Relaxed crystal structures

KMnS2 (C2/c), relaxed in r2SCAN:
{"group": "C2/c", "cell": {"a": 8.236, "b": 10.07, "c": 5.962, "beta": 119.35}, "sites": [["K", "4e", 0, 0.1448, 0.25], ["Mn", "4e", 0, 0.5137, 0.25], ["S", "8f", 0.2028, 0.4125, 0.1505]]}

KCrS2 (R-3m), relaxed in r2SCAN:
{"group": "R-3m", "cell": {"a": 3.649, "c": 21.251}, "sites": [["Cr", "3a", 0, 0, 0], ["K", "3b", 0, 0, 0.5], ["S", "6c", 0, 0, 0.2739]]}

KMnO2 (I-42d), relaxed in r2SCAN:
{"group": "I-42d", "cell": {"a": 5.917, "c": 6.613}, "sites": [["Mn", "4a", 0, 0, 0], ["K", "4b", 0, 0, 0.5], ["O", "8d", 0.134, 0.25, 0.125]]}

KVO2 (I-42d), relaxed in r2SCAN:
{"group": "I-42d", "cell": {"a": 5.795, "c": 7.389}, "sites": [["V", "4a", 0, 0, 0], ["K", "4b", 0, 0, 0.5], ["O", "8d", 0.136, 0.25, 0.125]]}

KCrS2 (Fd-3m), relaxed in r2SCAN:
{"group": "Fd-3m", "origin": 2, "cell": {"a": 10.884}, "sites": [["K", "16c", 0, 0, 0], ["Cr", "16d", 0.5, 0.5, 0.5], ["S", "32e", 0.2718, 0.2718, 0.2718]]}

KVO2 (Pna21), relaxed in r2SCAN:
{"group": "Pna2_1", "cell": {"a": 5.595, "b": 8.29, "c": 5.512}, "sites": [["K", "4a", 0.4787, 0.1236, 0.49], ["V", "4a", 0.0441, 0.1249, 0.0171], ["O", "4a", 0.0143, 0.0692, 0.3511], ["O", "4a", 0.364, 0.1861, 0.9596]]}

KMnN2 (Pnma), relaxed in r2SCAN:
{"group": "Pnma", "cell": {"a": 5.597, "b": 5.677, "c": 7.504}, "sites": [["K", "4c", 0.0771, 0.25, 0.3681], ["Mn", "4c", 0.0477, 0.25, 0.8732], ["N", "4a", 0, 0, 0], ["N", "4c", 0.3457, 0.25, 0.8002]]}

KMnS2 (I-42d), relaxed in r2SCAN:
{"group": "I-42d", "cell": {"a": 7.105, "c": 7.573}, "sites": [["Mn", "4a", 0, 0, 0], ["K", "4b", 0, 0, 0.5], ["S", "8d", 0.1509, 0.25, 0.125]]}

KVS2 (I-42d), relaxed in r2SCAN:
{"group": "I-42d", "cell": {"a": 6.946, "c": 8.626}, "sites": [["V", "4a", 0, 0, 0], ["K", "4b", 0, 0, 0.5], ["S", "8d", 0.1504, 0.25, 0.125]]}

KVS2 (Pna21), relaxed in r2SCAN:
{"group": "Pna2_1", "cell": {"a": 6.509, "b": 10.131, "c": 6.37}, "sites": [["K", "4a", 0.5271, 0.1248, 0.485], ["V", "4a", 0.0451, 0.1257, 0.0316], ["S", "4a", 0.0391, 0.074, 0.3828], ["S", "4a", 0.3796, 0.1804, 0.9578]]}

KCrTe2 (R-3m), relaxed in r2SCAN:
{"group": "R-3m", "cell": {"a": 4.151, "c": 23.832}, "sites": [["Cr", "3a", 0, 0, 0], ["K", "3b", 0, 0, 0.5], ["Te", "6c", 0, 0, 0.2728]]}

KCrTe2 (Fd-3m), relaxed in r2SCAN:
{"group": "Fd-3m", "origin": 2, "cell": {"a": 12.317}, "sites": [["K", "16c", 0, 0, 0], ["Cr", "16d", 0.5, 0.5, 0.5], ["Te", "32e", 0.2702, 0.2702, 0.2702]]}
